Relaxed crystal structures

SeS (P3221), relaxed in r2SCAN+D4:
{"group": "P3_221", "cell": {"a": 4.411, "c": 9.401}, "sites": [["Se", "3a", 0.2225, 0, "2/3"], ["S", "3b", 0.1914, 0, "1/6"]]}

SeS (P3221), relaxed in vdW-DF-cx:
{"group": "P3_221", "cell": {"a": 4.082, "c": 9.643}, "sites": [["Se", "3a", 0.2493, 0, "2/3"], ["S", "3b", 0.2073, 0, "1/6"]]}

GaI (Fm-3m), relaxed in r2SCAN+D4:
{"group": "Fm-3m", "cell": {"a": 6.522}, "sites": [["Ga", "4a", 0, 0, 0], ["I", "4b", 0.5, 0.5, 0.5]]}

AuCl (P3221), relaxed in r2SCAN+D4:
{"group": "P3_221", "cell": {"a": 4.872, "c": 7.787}, "sites": [["Au", "3a", 0.2252, 0, "2/3"], ["Cl", "3b", 0.5504, 0, "1/6"]]}

HgO (P3221), relaxed in r2SCAN+D4:
{"group": "P3_221", "cell": {"a": 3.598, "c": 8.776}, "sites": [["Hg", "3a", 0.2361, 0, "2/3"], ["O", "3b", 0.546, 0, "1/6"]]}

AgI (P3221), relaxed in r2SCAN+D4:
{"group": "P3_221", "cell": {"a": 4.452, "c": 10.744}, "sites": [["Ag", "3a", 0.4446, 0, "2/3"], ["I", "3b", 0.4732, 0, "1/6"]]}
